Relaxed structures from a DFT study of Ru on Mo's site at the coherent twin boundary on (112) in Mo (Im-3m)

They can include metastable forms and reference structures, such as a clean host or a free molecule. Learned potentials proposed many of the starting structures, and made any amorphous part.

A guest at one site (Mo167Ru), relaxed in r2SCAN with the slip held:
168
Lattice="0 -8.9119 0 8.1861 4.4559 0 0 0 36.1514" pbc="T T T"
Mo 0.907 -6.684 1.237
Mo 3.635 -6.684 1.24
Mo 0.907 -2.228 1.239
Mo 3.635 -2.228 1.238
Mo 6.367 -2.228 1.24
Mo 6.366 2.228 1.24
Mo 0 -4.456 2.526
Mo 2.727 -4.456 2.525
Mo 5.453 -4.456 2.526
Mo 0 0 2.526
Mo 2.727 0 2.525
Mo 5.453 0 2.526
Mo 1.821 -6.684 3.825
Mo 1.824 -2.228 3.816
Mo 4.553 -2.228 3.813
Mo 7.276 -2.228 3.806
Mo 4.552 2.228 3.824
Mo 7.281 2.228 3.815
Mo 0.918 -4.461 5.099
Mo 3.645 -4.457 5.1
Mo 6.382 -4.452 5.095
Mo 0.918 0.005 5.099
Mo 3.645 0.001 5.1
Mo 6.382 -0.004 5.095
Mo 0.003 -6.684 6.392
Mo 2.721 -6.684 6.392
Mo 0.003 -2.228 6.383
Mo 2.728 -2.228 6.37
Mo 5.457 -2.228 6.386
Mo 5.462 2.228 6.388
Mo 1.824 -4.466 7.645
Mo 4.554 -4.459 7.629
Mo 7.292 -4.449 7.642
Mo 1.824 0.01 7.645
Mo 4.554 0.004 7.629
Mo 7.292 -0.007 7.642
Ru 0.862 -6.684 8.986
Mo 3.645 -6.684 8.986
Mo 0.917 -2.228 8.986
Mo 3.63 -2.228 8.986
Mo 6.32 -2.228 8.986
Mo 6.368 2.228 8.986
Mo 1.824 -4.466 10.327
Mo 4.554 -4.459 10.343
Mo 7.292 -4.449 10.33
Mo 1.824 0.01 10.327
Mo 4.554 0.004 10.343
Mo 7.292 -0.007 10.33
Mo 0.003 -6.684 11.58
Mo 2.721 -6.684 11.58
Mo 0.003 -2.228 11.589
Mo 2.728 -2.228 11.602
Mo 5.457 -2.228 11.586
Mo 5.462 2.228 11.584
Mo 0.918 -4.461 12.873
Mo 3.645 -4.457 12.872
Mo 6.382 -4.452 12.877
Mo 0.918 0.005 12.873
Mo 3.645 0.001 12.872
Mo 6.382 -0.004 12.877
Mo 1.821 -6.684 14.147
Mo 4.552 2.228 14.148
Mo 1.824 -2.228 14.156
Mo 4.553 -2.228 14.159
Mo 7.276 -2.228 14.165
Mo 7.281 2.228 14.157
Mo 0 -4.456 15.446
Mo 2.727 -4.456 15.447
Mo 5.453 -4.456 15.446
Mo 0 0 15.446
Mo 2.727 0 15.447
Mo 5.453 0 15.446
Mo 0.907 -6.684 16.735
Mo 3.635 -6.684 16.732
Mo 0.907 -2.228 16.733
Mo 3.635 -2.228 16.734
Mo 6.367 -2.228 16.732
Mo 6.366 2.228 16.732
Mo 1.818 -4.456 18.018
Mo 4.547 -4.456 18.018
Mo 7.274 -4.456 18.019
Mo 1.818 0 18.018
Mo 4.547 0 18.018
Mo 7.274 0.001 18.019
Mo 0 -6.684 19.303
Mo 2.728 -6.684 19.304
Mo -0.001 -2.228 19.304
Mo 2.727 -2.228 19.304
Mo 5.455 -2.228 19.303
Mo 5.456 2.228 19.304
Mo 0.909 -4.456 20.591
Mo 3.637 -4.456 20.591
Mo 6.366 -4.456 20.591
Mo 0.909 0 20.591
Mo 3.637 0 20.591
Mo 6.366 0 20.591
Mo 1.813 -6.684 21.882
Mo 1.813 -2.228 21.883
Mo 4.542 -2.228 21.882
Mo 7.27 -2.228 21.883
Mo 4.541 2.228 21.882
Mo 7.27 2.228 21.883
Mo 2.718 -4.456 23.162
Mo 5.447 -4.456 23.163
Mo 8.176 -4.456 23.163
Mo 2.718 0 23.162
Mo 5.447 0 23.163
Mo 8.176 0 23.163
Mo 0.916 -6.684 24.45
Mo 0.915 -2.228 24.45
Mo 6.373 -2.228 24.45
Mo 6.373 2.228 24.45
Mo 3.644 -6.684 24.45
Mo 3.644 -2.228 24.451
Mo 1.815 -4.456 25.705
Mo 4.544 -4.456 25.704
Mo 7.273 -4.456 25.705
Mo 1.815 0 25.705
Mo 4.544 0 25.704
Mo 7.273 0 25.705
Mo 0.014 -6.684 27.062
Mo 2.744 -6.684 27.062
Mo 0.014 -2.228 27.062
Mo 2.744 -2.228 27.062
Mo 5.471 -2.228 27.062
Mo 5.472 2.228 27.062
Mo 1.815 -4.456 28.419
Mo 4.544 -4.456 28.42
Mo 7.273 -4.456 28.419
Mo 1.815 0 28.419
Mo 4.544 0 28.42
Mo 7.273 0 28.419
Mo 0.916 -6.684 29.674
Mo 3.644 -6.684 29.673
Mo 0.915 -2.228 29.674
Mo 3.644 -2.228 29.673
Mo 6.373 -2.228 29.674
Mo 6.373 2.228 29.674
Mo 2.718 -4.456 30.961
Mo 5.447 -4.456 30.961
Mo 8.176 -4.456 30.961
Mo 2.718 0 30.961
Mo 5.447 0 30.961
Mo 8.176 0 30.961
Mo 1.813 -6.684 32.241
Mo 1.813 -2.228 32.241
Mo 4.542 -2.228 32.241
Mo 7.27 -2.228 32.24
Mo 4.541 2.228 32.241
Mo 7.27 2.228 32.241
Mo 0.909 -4.456 33.532
Mo 3.637 -4.456 33.532
Mo 6.366 -4.456 33.532
Mo 0.909 0 33.532
Mo 3.637 0 33.532
Mo 6.366 0 33.532
Mo 0 -6.684 34.82
Mo 2.728 -6.684 34.82
Mo -0.001 -2.228 34.819
Mo 2.727 -2.228 34.819
Mo 5.455 -2.228 34.82
Mo 5.456 2.228 34.82
Mo 1.818 -4.456 36.106
Mo 4.547 -4.456 36.105
Mo 7.274 -4.456 36.104
Mo 1.818 0 36.106
Mo 4.547 0 36.105
Mo 7.274 0.001 36.104

A guest at one site (Mo167Ru), relaxed in r2SCAN with the slip held:
168
Lattice="0 -8.9119 0 8.1861 4.4559 0 0 0 36.1514" pbc="T T T"
Mo 0.907 -6.683 1.239
Mo 3.635 -6.684 1.239
Mo 0.907 -2.229 1.239
Mo 3.635 -2.228 1.239
Mo 6.363 -2.229 1.239
Mo 6.363 2.229 1.239
Mo 2.728 -4.456 2.526
Mo 5.459 -4.456 2.524
Mo 8.182 -4.456 2.522
Mo 2.728 0 2.527
Mo 5.452 0 2.533
Mo 8.184 0 2.525
Mo 1.826 -6.687 3.82
Mo 1.826 -2.225 3.82
Mo 4.556 -2.227 3.821
Mo 7.285 -2.227 3.817
Mo 4.556 2.227 3.821
Mo 7.285 2.227 3.817
Mo 0.927 -4.456 5.096
Mo 3.661 -4.456 5.084
Mo 6.384 -4.456 5.104
Mo 0.919 0 5.079
Mo 3.644 0 5.107
Mo 6.392 0 5.107
Mo 0.018 -6.71 6.392
Mo 2.738 -6.673 6.381
Mo 0.018 -2.202 6.392
Mo 2.738 -2.239 6.381
Mo 5.463 -2.226 6.383
Mo 5.463 2.226 6.383
Mo 1.828 -4.456 7.62
Mo 4.555 -4.456 7.645
Ru 1.869 0 7.586
Mo 4.575 0 7.641
Mo 7.306 0 7.643
Mo 7.286 -4.456 7.652
Mo 0.885 -6.69 8.999
Mo 3.621 -6.714 8.962
Mo 0.885 -2.222 8.999
Mo 3.621 -2.198 8.962
Mo 6.358 -2.23 8.989
Mo 6.358 2.23 8.989
Mo 1.829 -4.456 10.323
Mo 4.537 -4.456 10.339
Mo 1.803 0 10.267
Mo 4.563 0 10.347
Mo 7.274 0 10.344
Mo 7.27 -4.456 10.357
Mo 2.718 -6.695 11.587
Mo 2.718 -2.217 11.587
Mo 5.443 -2.227 11.594
Mo 8.184 -2.229 11.584
Mo 5.443 2.227 11.594
Mo 8.184 2.229 11.584
Mo 0.92 -4.456 12.874
Mo 3.641 -4.456 12.876
Mo 6.37 -4.456 12.881
Mo 0.912 0 12.881
Mo 3.631 0 12.865
Mo 6.376 0 12.881
Mo 1.82 -6.684 14.155
Mo 1.82 -2.228 14.155
Mo 4.549 -2.228 14.157
Mo 7.277 -2.225 14.157
Mo 4.549 2.228 14.157
Mo 7.277 2.225 14.157
Mo 2.725 -4.456 15.446
Mo 5.454 -4.456 15.448
Mo 8.184 -4.456 15.446
Mo 2.726 0 15.447
Mo 5.451 0 15.445
Mo 8.184 0 15.448
Mo 0.908 -6.684 16.734
Mo 3.637 -6.684 16.734
Mo 0.908 -2.227 16.734
Mo 3.637 -2.228 16.734
Mo 6.367 -2.228 16.734
Mo 6.367 2.228 16.734
Mo 1.82 -4.456 18.02
Mo 4.547 -4.456 18.019
Mo 7.276 -4.456 18.02
Mo 1.819 0 18.018
Mo 4.548 0 18.019
Mo 7.276 0 18.019
Mo 0.002 -6.684 19.305
Mo 2.73 -6.684 19.304
Mo 0.002 -2.228 19.305
Mo 2.73 -2.228 19.304
Mo 5.459 -2.228 19.305
Mo 5.459 2.228 19.305
Mo 0.913 -4.456 20.592
Mo 3.641 -4.456 20.592
Mo 6.37 -4.456 20.591
Mo 0.913 0 20.593
Mo 3.641 0 20.591
Mo 6.37 0 20.592
Mo 1.818 -6.684 21.883
Mo 1.818 -2.228 21.883
Mo 4.546 -2.228 21.883
Mo 7.275 -2.228 21.883
Mo 4.546 2.228 21.883
Mo 7.275 2.228 21.883
Mo 2.723 -4.456 23.163
Mo 5.452 -4.456 23.163
Mo 8.18 -4.456 23.162
Mo 2.724 0 23.163
Mo 5.452 0 23.163
Mo 8.181 0 23.163
Mo 0.921 -6.684 24.45
Mo 3.65 -6.684 24.451
Mo 0.921 -2.228 24.45
Mo 3.65 -2.228 24.451
Mo 6.378 -2.228 24.451
Mo 6.378 2.228 24.451
Mo 1.821 -4.456 25.705
Mo 4.55 -4.456 25.705
Mo 7.279 -4.456 25.705
Mo 1.82 0 25.705
Mo 4.55 0 25.706
Mo 7.278 0 25.705
Mo 0.017 -6.684 27.062
Mo 2.745 -6.684 27.062
Mo 0.017 -2.228 27.062
Mo 2.745 -2.228 27.062
Mo 5.475 -2.228 27.062
Mo 5.475 2.228 27.062
Mo 1.811 -4.456 28.42
Mo 4.539 -4.456 28.42
Mo 7.268 -4.456 28.419
Mo 1.811 0 28.42
Mo 4.539 0 28.419
Mo 7.268 0 28.42
Mo 0.911 -6.684 29.673
Mo 3.64 -6.684 29.674
Mo 0.911 -2.228 29.673
Mo 3.64 -2.228 29.674
Mo 6.368 -2.228 29.673
Mo 6.368 2.228 29.673
Mo 2.712 -4.456 30.961
Mo 5.441 -4.456 30.961
Mo 8.17 -4.456 30.961
Mo 2.713 0 30.961
Mo 5.441 0 30.961
Mo 8.17 0 30.961
Mo 1.807 -6.684 32.241
Mo 1.807 -2.228 32.241
Mo 4.536 -2.228 32.241
Mo 7.265 -2.228 32.241
Mo 4.536 2.228 32.241
Mo 7.265 2.228 32.241
Mo 0.903 -4.456 33.533
Mo 3.632 -4.456 33.531
Mo 6.361 -4.456 33.533
Mo 0.904 0 33.532
Mo 3.632 0 33.532
Mo 6.361 0 33.533
Mo 2.723 -6.684 34.82
Mo 2.723 -2.228 34.82
Mo 5.452 -2.228 34.82
Mo 8.18 -2.227 34.819
Mo 5.452 2.228 34.82
Mo 8.18 2.227 34.819
Mo 1.814 -4.456 36.104
Mo 4.542 -4.456 36.105
Mo 7.272 -4.456 36.105
Mo 1.814 0 36.105
Mo 4.543 0 36.105
Mo 7.271 0 36.107

A guest at one site (Mo167Ru), relaxed in r2SCAN with the slip held:
168
Lattice="0 -8.9119 0 8.1861 4.4559 0 0 0 36.1514" pbc="T T T"
Mo 0.909 -6.684 1.239
Mo 3.632 -6.684 1.248
Mo 0.909 -2.228 1.238
Mo 3.639 -2.228 1.237
Mo 6.363 -2.228 1.235
Mo 6.366 2.228 1.237
Mo 0 -8.909 2.527
Mo 0 -4.459 2.527
Mo 2.729 -4.458 2.527
Mo 5.457 -4.456 2.524
Mo 2.729 0.002 2.527
Mo 5.457 0 2.524
Mo 1.808 -6.684 3.836
Mo 1.831 -2.228 3.809
Mo 4.557 -2.228 3.818
Mo 7.278 -2.228 3.798
Mo 4.566 2.228 3.825
Mo 7.283 2.228 3.815
Mo 3.652 -4.462 5.093
Mo 0.927 -4.44 5.087
Mo 6.397 -4.433 5.103
Mo 0.927 -0.016 5.087
Mo 3.652 0.006 5.093
Mo 6.397 -0.023 5.103
Ru 0.014 -6.684 6.383
Mo 2.737 -6.684 6.376
Mo 2.718 -2.228 6.381
Mo 5.442 -2.228 6.374
Mo 5.47 2.228 6.384
Mo 8.18 2.228 6.376
Mo 1.807 -4.473 7.613
Mo 4.558 -4.454 7.626
Mo 7.281 -4.457 7.642
Mo 1.807 0.017 7.613
Mo 4.558 -0.002 7.626
Mo 7.281 0.001 7.642
Mo 0.91 -6.684 9.003
Mo 3.628 -6.684 8.979
Mo 0.892 -2.228 8.976
Mo 3.617 -2.228 8.977
Mo 6.365 -2.228 8.963
Mo 6.348 2.228 8.993
Mo 1.819 -4.464 10.327
Mo 4.549 -4.453 10.336
Mo 7.272 -4.458 10.332
Mo 1.819 0.008 10.327
Mo 4.549 -0.003 10.336
Mo 7.272 0.002 10.332
Mo 2.726 -6.684 11.598
Mo 2.719 -2.228 11.591
Mo 5.451 -2.228 11.591
Mo 8.178 -2.228 11.58
Mo 5.448 2.228 11.597
Mo 8.182 2.228 11.589
Mo 0.916 -4.457 12.877
Mo 3.645 -4.454 12.875
Mo 6.375 -4.455 12.878
Mo 0.916 0.001 12.877
Mo 3.645 -0.002 12.875
Mo 6.375 -0.001 12.878
Mo 1.822 -6.684 14.155
Mo 1.824 -2.228 14.156
Mo 4.552 -2.228 14.157
Mo 7.28 -2.228 14.158
Mo 4.553 2.228 14.161
Mo 7.282 2.228 14.158
Mo 2.727 -4.455 15.448
Mo 5.455 -4.456 15.447
Mo 2.727 -0.001 15.448
Mo 5.455 0 15.447
Mo 8.185 0 15.448
Mo 8.185 4.456 15.448
Mo 0.909 -6.684 16.736
Mo 3.638 -6.684 16.735
Mo 0.909 -2.228 16.735
Mo 3.638 -2.228 16.735
Mo 6.367 -2.228 16.735
Mo 6.367 2.228 16.737
Mo 1.82 -4.456 18.02
Mo 4.548 -4.456 18.02
Mo 7.276 -4.456 18.02
Mo 1.82 0 18.02
Mo 4.548 0 18.02
Mo 7.276 0 18.02
Mo 0.002 -6.684 19.305
Mo 2.73 -6.684 19.305
Mo 0.002 -2.228 19.306
Mo 2.73 -2.228 19.305
Mo 5.459 -2.228 19.306
Mo 5.458 2.228 19.305
Mo 0.912 -4.456 20.592
Mo 3.64 -4.456 20.592
Mo 6.369 -4.456 20.592
Mo 0.912 0 20.592
Mo 3.64 0 20.592
Mo 6.369 0 20.592
Mo 1.816 -6.684 21.884
Mo 1.816 -2.228 21.884
Mo 4.544 -2.228 21.883
Mo 7.273 -2.228 21.884
Mo 4.545 2.228 21.884
Mo 7.273 2.228 21.884
Mo 2.721 -4.456 23.163
Mo 5.449 -4.456 23.164
Mo 8.178 -4.456 23.164
Mo 2.721 0 23.163
Mo 5.449 0 23.164
Mo 8.178 0 23.164
Mo 0.918 -6.684 24.451
Mo 3.646 -6.684 24.451
Mo 0.917 -2.228 24.451
Mo 3.646 -2.228 24.451
Mo 6.375 -2.228 24.451
Mo 6.375 2.228 24.451
Mo 1.817 -4.456 25.706
Mo 4.546 -4.456 25.705
Mo 7.274 -4.456 25.706
Mo 1.817 0 25.706
Mo 4.546 0 25.705
Mo 7.274 0 25.706
Mo 0.011 -6.684 27.062
Mo 2.74 -6.684 27.062
Mo 0.012 -2.228 27.063
Mo 2.74 -2.228 27.062
Mo 5.469 -2.228 27.063
Mo 5.469 2.228 27.063
Mo 1.812 -4.456 28.42
Mo 4.541 -4.456 28.42
Mo 7.27 -4.456 28.42
Mo 1.812 0 28.42
Mo 4.541 0 28.42
Mo 7.27 0 28.42
Mo 0.914 -6.684 29.674
Mo 3.642 -6.684 29.674
Mo 0.914 -2.228 29.674
Mo 3.642 -2.228 29.674
Mo 6.371 -2.228 29.674
Mo 6.371 2.228 29.675
Mo 2.717 -4.456 30.962
Mo 5.445 -4.456 30.962
Mo 8.174 -4.456 30.962
Mo 2.717 0 30.962
Mo 5.445 0 30.962
Mo 8.174 0 30.962
Mo 1.812 -6.684 32.241
Mo 1.811 -2.228 32.24
Mo 4.541 -2.228 32.242
Mo 7.269 -2.228 32.241
Mo 4.54 2.228 32.242
Mo 7.268 2.228 32.242
Mo 0.908 -4.456 33.533
Mo 3.637 -4.456 33.533
Mo 6.366 -4.457 33.532
Mo 0.908 0 33.533
Mo 3.637 0 33.533
Mo 6.366 0.001 33.532
Mo 2.728 -6.684 34.821
Mo 2.727 -2.228 34.821
Mo 5.458 -2.228 34.821
Mo 8.184 -2.228 34.82
Mo 5.455 2.228 34.822
Mo 8.185 2.228 34.819
Mo 1.819 -4.456 36.105
Mo 4.547 -4.456 36.105
Mo 7.276 -4.457 36.106
Mo 1.819 0 36.105
Mo 4.547 0 36.105
Mo 7.276 0.001 36.106

A guest at one site (Mo167Ru), relaxed in r2SCAN with the slip held:
168
Lattice="0 -8.9119 0 8.1861 4.4559 0 0 0 36.1514" pbc="T T T"
Ru 0.909 -6.684 1.232
Mo 3.653 -6.684 1.235
Mo 0.909 -2.228 1.233
Mo 3.631 -2.228 1.232
Mo 6.352 -2.228 1.233
Mo 6.373 2.228 1.234
Mo 2.71 -4.478 2.505
Mo 5.459 -4.453 2.516
Mo 2.71 0.022 2.505
Mo 5.459 -0.003 2.516
Mo 8.18 0.014 2.526
Mo 8.18 4.442 2.526
Mo 1.827 -6.684 3.823
Mo 1.823 -2.228 3.806
Mo 4.539 -2.228 3.796
Mo 7.297 -2.228 3.784
Mo 4.549 2.228 3.804
Mo 7.276 2.228 3.813
Mo 0.918 -4.458 5.081
Mo 3.646 -4.455 5.083
Mo 6.375 -4.455 5.082
Mo 0.918 0.002 5.081
Mo 3.646 -0.001 5.083
Mo 6.375 -0.001 5.082
Mo 2.722 -6.684 6.377
Mo 2.721 -2.228 6.371
Mo 5.457 -2.228 6.36
Mo 8.178 -2.228 6.37
Mo 5.448 2.228 6.371
Mo 8.18 2.228 6.371
Mo 1.822 -4.455 7.624
Mo 4.551 -4.455 7.624
Mo 7.279 -4.456 7.625
Mo 1.822 0 7.624
Mo 4.551 -0.001 7.624
Mo 7.279 0 7.625
Mo 0.897 -6.684 8.983
Mo 3.626 -6.684 8.977
Mo 0.9 -2.228 8.984
Mo 3.629 -2.228 8.979
Mo 6.356 -2.228 8.98
Mo 6.358 2.228 8.98
Mo 1.824 -4.455 10.338
Mo 4.553 -4.456 10.337
Mo 7.281 -4.455 10.338
Mo 1.824 -0.001 10.338
Mo 4.553 0 10.337
Mo 7.281 -0.001 10.338
Mo 2.722 -6.684 11.593
Mo 2.723 -2.228 11.593
Mo 5.451 -2.228 11.592
Mo 8.18 -2.228 11.593
Mo 5.451 2.228 11.592
Mo 8.18 2.228 11.592
Mo 0.919 -4.456 12.88
Mo 3.648 -4.456 12.88
Mo 6.376 -4.456 12.88
Mo 0.919 0 12.88
Mo 3.648 0 12.88
Mo 6.376 0 12.88
Mo 1.824 -6.684 14.16
Mo 1.824 -2.228 14.16
Mo 4.553 -2.228 14.16
Mo 7.281 -2.228 14.16
Mo 4.552 2.228 14.159
Mo 7.281 2.228 14.159
Mo 2.727 -4.456 15.451
Mo 5.456 -4.456 15.451
Mo 2.727 0 15.451
Mo 5.456 0 15.451
Mo 8.185 0 15.451
Mo 8.185 4.456 15.451
Mo 0.909 -6.684 16.738
Mo 3.637 -6.684 16.738
Mo 0.908 -2.228 16.738
Mo 3.637 -2.228 16.738
Mo 6.366 -2.228 16.738
Mo 6.366 2.228 16.738
Mo 1.819 -4.456 18.023
Mo 4.547 -4.456 18.023
Mo 7.276 -4.456 18.023
Mo 1.819 0 18.023
Mo 4.547 0 18.023
Mo 7.276 0 18.023
Mo 0 -6.684 19.308
Mo 2.729 -6.684 19.308
Mo 0.001 -2.228 19.308
Mo 2.729 -2.228 19.308
Mo 5.458 -2.228 19.308
Mo 5.458 2.228 19.308
Mo 0.91 -4.456 20.595
Mo 3.639 -4.456 20.595
Mo 6.368 -4.456 20.595
Mo 0.91 0 20.595
Mo 3.639 0 20.595
Mo 6.368 0 20.595
Mo 1.814 -6.684 21.886
Mo 1.814 -2.228 21.886
Mo 4.543 -2.228 21.886
Mo 7.272 -2.228 21.886
Mo 4.543 2.228 21.886
Mo 7.271 2.228 21.886
Mo 2.719 -4.456 23.166
Mo 5.448 -4.456 23.166
Mo 8.177 -4.456 23.166
Mo 2.719 0 23.166
Mo 5.448 0 23.166
Mo 8.177 0 23.166
Mo 0.916 -6.684 24.454
Mo 3.645 -6.684 24.454
Mo 0.916 -2.228 24.453
Mo 3.645 -2.228 24.453
Mo 6.374 -2.228 24.453
Mo 6.373 2.228 24.454
Mo 1.815 -4.456 25.708
Mo 4.544 -4.456 25.707
Mo 7.272 -4.456 25.708
Mo 1.815 0 25.708
Mo 4.544 0 25.707
Mo 7.272 0 25.708
Mo 0.011 -6.684 27.066
Mo 2.739 -6.684 27.064
Mo 0.01 -2.228 27.065
Mo 2.739 -2.228 27.065
Mo 5.468 -2.228 27.065
Mo 5.468 2.228 27.065
Mo 1.814 -4.456 28.423
Mo 4.542 -4.456 28.422
Mo 7.271 -4.457 28.421
Mo 1.814 0 28.423
Mo 4.542 0 28.422
Mo 7.271 0.001 28.421
Mo 0.916 -6.684 29.676
Mo 3.645 -6.684 29.677
Mo 0.915 -2.228 29.675
Mo 3.644 -2.228 29.676
Mo 6.374 -2.228 29.679
Mo 6.372 2.228 29.679
Mo 2.72 -4.456 30.964
Mo 5.448 -4.456 30.964
Mo 8.178 -4.457 30.964
Mo 2.72 0 30.964
Mo 5.448 0 30.964
Mo 8.178 0.001 30.964
Mo 1.815 -6.684 32.244
Mo 1.815 -2.228 32.243
Mo 4.546 -2.228 32.243
Mo 7.27 -2.228 32.238
Mo 7.273 2.228 32.242
Mo 4.538 2.228 32.253
Mo 0.912 -4.459 33.537
Mo 3.641 -4.457 33.536
Mo 6.371 -4.456 33.535
Mo 0.912 0.003 33.537
Mo 3.641 0.001 33.536
Mo 6.371 0 33.535
Mo 2.714 -6.684 34.844
Mo 0.002 -2.228 34.82
Mo 2.735 -2.228 34.812
Mo 5.463 -2.228 34.823
Mo 8.185 -2.228 34.805
Mo 5.472 2.228 34.829
Mo 4.546 -4.459 36.104
Mo 1.825 -4.442 36.095
Mo 7.295 -4.433 36.114
Mo 1.825 -0.014 36.095
Mo 4.546 0.003 36.104
Mo 7.295 -0.022 36.114

A guest at one site (Mo167Ru), relaxed in r2SCAN with the slip held:
168
Lattice="0 -8.9119 0 8.1861 4.4559 0 0 0 36.1514" pbc="T T T"
Mo 0.903 -6.67 1.238
Mo 3.62 -6.706 1.218
Mo 0.903 -2.242 1.238
Mo 3.62 -2.205 1.218
Mo 6.369 -2.231 1.228
Mo 6.369 2.231 1.228
Mo 2.726 -4.456 2.515
Mo 5.443 -4.456 2.505
Mo 0.014 0 2.492
Mo 2.728 0 2.532
Mo 5.452 0 2.512
Mo 8.179 0 2.524
Mo 1.823 -6.687 3.802
Mo 1.823 -2.225 3.802
Mo 4.55 -2.228 3.804
Mo 7.28 -2.228 3.803
Mo 4.55 2.228 3.804
Mo 7.28 2.228 3.803
Mo 0.919 -4.456 5.084
Mo 3.648 -4.456 5.085
Mo 6.381 -4.456 5.074
Mo 0.917 0 5.083
Mo 3.65 0 5.089
Mo 6.373 0 5.085
Mo 2.721 -6.684 6.37
Mo 2.721 -2.228 6.37
Mo 5.451 -2.228 6.372
Mo 8.179 -2.228 6.37
Mo 5.451 2.228 6.372
Mo 8.179 2.228 6.37
Mo 1.824 -4.456 7.626
Mo 4.552 -4.456 7.623
Mo 7.281 -4.456 7.624
Mo 1.822 0 7.624
Mo 4.551 0 7.626
Mo 7.283 0 7.625
Mo 0.899 -6.684 8.982
Mo 3.629 -6.683 8.983
Mo 0.899 -2.228 8.982
Mo 3.629 -2.229 8.983
Mo 6.357 -2.228 8.982
Mo 6.357 2.228 8.982
Mo 1.824 -4.456 10.34
Mo 4.553 -4.456 10.339
Mo 7.282 -4.456 10.339
Mo 1.825 0 10.339
Mo 4.553 0 10.34
Mo 7.282 0 10.339
Mo 2.723 -6.684 11.593
Mo 2.723 -2.228 11.593
Mo 5.452 -2.228 11.594
Mo 8.181 -2.228 11.593
Mo 5.452 2.228 11.594
Mo 8.181 2.228 11.593
Mo 0.92 -4.456 12.881
Mo 3.648 -4.456 12.881
Mo 6.377 -4.456 12.881
Mo 0.92 0 12.881
Mo 3.648 0 12.881
Mo 6.377 0 12.881
Mo 1.824 -6.684 14.161
Mo 1.824 -2.228 14.161
Mo 4.553 -2.228 14.161
Mo 7.282 -2.228 14.161
Mo 4.553 2.228 14.161
Mo 7.282 2.228 14.161
Mo 2.728 -4.456 15.452
Mo 5.457 -4.456 15.452
Mo -0.001 0 15.452
Mo 2.728 0 15.452
Mo 5.457 0 15.452
Mo 8.185 0 15.452
Mo 0.909 -6.684 16.739
Mo 3.638 -6.684 16.739
Mo 0.909 -2.228 16.739
Mo 3.638 -2.228 16.739
Mo 6.366 -2.228 16.739
Mo 6.366 2.228 16.739
Mo 1.819 -4.456 18.024
Mo 4.548 -4.456 18.024
Mo 7.277 -4.456 18.024
Mo 1.819 0 18.024
Mo 4.548 0 18.024
Mo 7.277 0 18.024
Mo 0 -6.684 19.309
Mo 2.729 -6.684 19.309
Mo 0 -2.228 19.309
Mo 2.729 -2.228 19.309
Mo 5.458 -2.228 19.309
Mo 5.458 2.228 19.309
Mo 0.91 -4.456 20.596
Mo 3.639 -4.456 20.596
Mo 6.368 -4.456 20.596
Mo 0.91 0 20.596
Mo 3.639 0 20.596
Mo 6.368 0 20.596
Mo 1.814 -6.684 21.887
Mo 1.814 -2.228 21.887
Mo 4.543 -2.228 21.887
Mo 7.271 -2.228 21.887
Mo 4.543 2.228 21.887
Mo 7.271 2.228 21.887
Mo 2.719 -4.456 23.167
Mo 5.447 -4.456 23.167
Mo 8.176 -4.456 23.167
Mo 2.718 0 23.167
Mo 5.447 0 23.167
Mo 8.176 0 23.167
Mo 0.915 -6.684 24.455
Mo 3.644 -6.684 24.454
Mo 0.915 -2.228 24.455
Mo 3.644 -2.228 24.454
Mo 6.373 -2.227 24.454
Mo 6.373 2.227 24.454
Mo 1.814 -4.456 25.708
Mo 4.543 -4.456 25.709
Mo 7.271 -4.456 25.708
Mo 1.813 0 25.709
Mo 4.542 0 25.709
Mo 7.271 0 25.709
Mo 0.01 -6.683 27.065
Mo 2.739 -6.684 27.066
Mo 0.01 -2.229 27.065
Mo 2.739 -2.228 27.066
Mo 5.467 -2.228 27.066
Mo 5.467 2.228 27.066
Mo 1.814 -4.456 28.421
Mo 4.541 -4.456 28.423
Mo 7.273 -4.456 28.422
Mo 1.816 0 28.423
Mo 4.544 0 28.424
Mo 7.272 0 28.425
Mo 0.917 -6.684 29.678
Mo 3.646 -6.684 29.677
Mo 0.917 -2.228 29.678
Mo 3.646 -2.228 29.677
Mo 6.373 -2.228 29.676
Mo 6.373 2.228 29.676
Mo 2.719 -4.456 30.964
Mo 5.452 -4.456 30.963
Mo 8.174 -4.456 30.959
Mo 2.721 0 30.965
Mo 5.444 0 30.973
Mo 8.177 0 30.962
Mo 1.815 -6.687 32.246
Mo 1.815 -2.225 32.246
Mo 4.545 -2.228 32.244
Mo 7.274 -2.228 32.243
Mo 4.545 2.228 32.244
Mo 7.274 2.228 32.243
Mo 0.912 -4.456 33.533
Mo 3.645 -4.456 33.524
Mo 6.372 -4.456 33.536
Mo 0.91 0 33.516
Mo 6.381 0 33.542
Mo 3.625 0 33.556
Mo 0.018 -6.706 34.83
Mo 2.735 -6.67 34.81
Mo 0.018 -2.205 34.83
Mo 2.735 -2.242 34.81
Mo 5.455 -2.225 34.819
Mo 5.455 2.225 34.819
Mo 1.819 -4.456 36.1
Mo 4.541 -4.456 36.099
Mo 7.262 -4.456 36.098
Ru 1.819 0 36.1
Mo 4.562 0 36.101
Mo 7.283 0 36.1
